Relaxed structures: Pnma LaAsTe(001) on P63mc BeO(10-10)

1 cell of LaAsTe(001) on 3 of BeO(10-10), with [010] along [0001]; the film is strained by +4.4% and +2.1% in the plane and −2.2% along its normal. The learned potential PET-MAD placed the film on the substrate, for up to three pairs of terminations. DFT then relaxed up to 6 Å on each side of the interface, with the rest of the substrate held and the rest of the film rigid, and the same atoms of each slab alone.

The interface (10 As, 42 Be, 10 La, 42 O and 10 Te atoms), relaxed in r2SCAN+rVV10:
114
Lattice="0 4.3662 0 -8.0661 0 0 0 0 53.76" pbc="T T F"
O -5.379 2.743 6.686
O -2.69 2.743 6.686
O -0.001 2.743 6.686
Be -5.379 4.226 6.908
Be -2.69 4.226 6.908
Be -0.002 4.226 6.908
Be -6.723 2.197 7.32
Be -4.034 2.197 7.32
Be -1.345 2.197 7.32
O -6.724 0.538 7.385
O -4.035 0.538 7.385
O -1.346 0.538 7.385
O -6.723 2.722 8.978
O -4.034 2.722 8.978
O -1.345 2.722 8.978
Be -6.722 4.351 9.009
Be -4.033 4.351 9.009
Be -1.344 4.351 9.009
O -5.377 0.537 9.736
O -2.689 0.537 9.736
O 0 0.537 9.736
Be -5.378 2.193 9.73
Be -2.689 2.193 9.73
Be -0.001 2.193 9.73
Be -5.377 0 11.291
Be -2.689 0 11.291
Be 0 0 11.291
O -5.377 2.716 11.291
O -2.689 2.716 11.291
O 0 2.716 11.291
O -6.722 0.533 12.067
O -4.033 0.533 12.067
O -1.344 0.533 12.067
Be -6.722 2.183 12.067
Be -4.033 2.183 12.067
Be -1.344 2.183 12.067
Be -6.722 0 13.619
Be -4.033 0 13.619
Be -1.344 0 13.619
O -6.722 2.716 13.619
O -4.033 2.716 13.619
O -1.344 2.716 13.619
O -5.377 0.533 14.396
O -2.689 0.533 14.396
O 0 0.533 14.396
Be -5.377 2.183 14.396
Be -2.689 2.183 14.396
Be 0 2.183 14.396
Be -5.377 0 15.948
Be -2.689 0 15.948
Be 0 0 15.948
O -5.377 2.716 15.948
O -2.689 2.716 15.948
O 0 2.716 15.948
O -6.722 0.533 16.724
O -4.033 0.533 16.724
O -1.344 0.533 16.724
Be -6.722 2.183 16.724
Be -4.033 2.183 16.724
Be -1.344 2.183 16.724
Be -6.713 0.005 18.276
Be -4.03 0.01 18.297
Be -1.355 0.005 18.284
O -6.729 2.719 18.271
O -4.025 2.719 18.275
O -1.346 2.715 18.299
O -5.387 0.534 19.029
O -0.004 0.537 19.041
Be -8.053 2.173 19.017
Be -5.373 2.168 19.017
Be -2.708 2.169 19.044
O -2.673 0.536 19.061
O -5.378 2.723 20.547
Be -8.063 0.018 20.609
Be -5.365 0.006 20.67
Be -2.707 0.011 20.735
O -8.061 2.726 20.669
O -2.696 2.721 20.682
Be -1.357 2.061 21.114
O -6.758 0.553 21.339
O -4.043 0.565 21.296
Be -6.653 2.107 21.261
Be -4.088 2.085 21.297
O -1.301 0.566 21.406
La -7.871 0.326 23.713
Te -5.514 2.553 23.688
As -2.806 0.301 24.693
As -1.458 2.507 25.5
Te -6.82 0.324 26.789
La -4.34 2.5 26.764
La -0.314 2.493 28.634
Te -2.829 0.314 28.7
As -5.5 2.591 29.831
As -6.789 0.226 30.627
La -3.916 0.315 31.829
Te -1.406 2.491 31.761
La -7.947 0.313 33.693
Te -5.436 2.492 33.764
As -2.755 0.23 34.898
As -1.466 2.581 35.694
Te -6.863 0.313 36.822
La -4.348 2.495 36.892
Te -2.829 0.314 38.829
La -0.314 2.493 38.763
As -5.5 2.591 39.959
As -6.789 0.226 40.755
Te -1.406 2.491 41.889
La -3.916 0.315 41.958
Te -5.6 2.481 43.665
La -7.994 0.297 43.944
As -2.733 0.302 45.106
As -1.52 2.517 45.983
La -4.571 2.482 46.56
Te -6.719 0.293 47.131

The strained slab of Pnma LaAsTe(001) alone (10 As, 10 La and 10 Te atoms), relaxed in r2SCAN+rVV10:
30
Lattice="0 4.3662 0 -8.0661 0 0 0 0 38.4" pbc="T T F"
Te -5.492 2.492 7.416
La -7.697 0.309 7.894
As -2.743 0.312 8.505
As -1.453 2.491 9.43
La -4.298 2.493 10.579
Te -6.714 0.311 10.806
La -0.324 2.481 12.54
Te -2.84 0.302 12.607
As -5.511 2.579 13.737
As -6.799 0.214 14.533
La -3.926 0.302 15.735
Te -1.416 2.479 15.667
La -7.958 0.301 17.599
Te -5.447 2.48 17.67
As -2.765 0.218 18.804
As -1.477 2.569 19.6
Te -6.874 0.301 20.728
La -4.359 2.483 20.798
Te -2.84 0.302 22.735
La -0.324 2.481 22.669
As -5.511 2.579 23.865
As -6.799 0.214 24.662
Te -1.416 2.479 25.795
La -3.926 0.302 25.864
Te -5.61 2.469 27.571
La -8.004 0.285 27.851
As -2.743 0.29 29.012
As -1.53 2.505 29.889
La -4.581 2.47 30.466
Te -6.729 0.281 31.037
